Relaxed point defects in Sc2GeTe (R-3m)

Each is one defect in a periodic cell, named by the atoms that it adds and removes. Nearby atoms may have rearranged, and its site needn't be the most stable one. Unless it was free, the lattice is the bulk crystal's, which may come from another functional.

One Te vacancy (Ge12Sc24Te11), relaxed in r2SCAN:
47
Lattice="-8.0264 2.317 -6.7087 -2.0066 -8.1096 -6.7087 10.033 -22.0117 13.4173" pbc="T T T"
Te -8.022 -6.959 -10.063
Sc -6.012 -12.736 -8.169
Sc -6.024 -5.787 -8.169
Ge -4.006 -11.54 -6.742
Ge -5.977 -8.126 -6.742
Ge -4.056 -4.618 -6.675
Ge -6.027 -1.204 -6.675
Sc -4.02 -13.779 -5.36
Sc -2.009 -10.42 -5.249
Sc -4.009 -6.956 -5.249
Sc -6.062 -3.5 -5.217
Te -2.031 -19.653 -3.354
Te -2.011 -5.785 -3.354
Te -4.013 -2.317 -3.354
Te -2.055 -12.801 -3.342
Te -4 -9.261 -3.346
Sc -0.016 -18.537 -1.454
Sc 0.01 -11.582 -1.46
Sc 0.002 -4.64 -1.46
Sc -1.965 -1.134 -1.491
Sc -2.009 -8.111 -1.427
Sc -1.896 -14.997 -1.342
Ge -0.047 -20.88 -0.03
Ge 2.017 -17.383 0.023
Ge 0.047 -13.875 0.03
Ge -2.006 -10.415 0.023
Ge -0.015 -6.96 0.027
Sc 1.896 -19.759 1.342
Sc 0.104 -9.336 1.348
Sc 2.009 -26.644 1.427
Sc -0.01 -23.174 1.46
Sc 0.016 -16.218 1.454
Sc 2.044 -12.722 1.466
Te 4 -25.495 3.346
Te 2.055 -21.954 3.342
Te 2.031 -15.102 3.354
Te 1.933 -8.123 3.367
Sc 5.983 -24.35 5.243
Sc 4.004 -13.915 5.255
Sc 4.02 -20.977 5.36
Sc 1.903 -17.31 5.36
Ge 2.022 -19.686 6.682
Ge 6.009 -19.69 6.686
Ge 4.012 -16.231 6.686
Sc 6.012 -22.019 8.169
Sc 6.029 -15.047 8.162
Te 8.1 -20.84 10.05
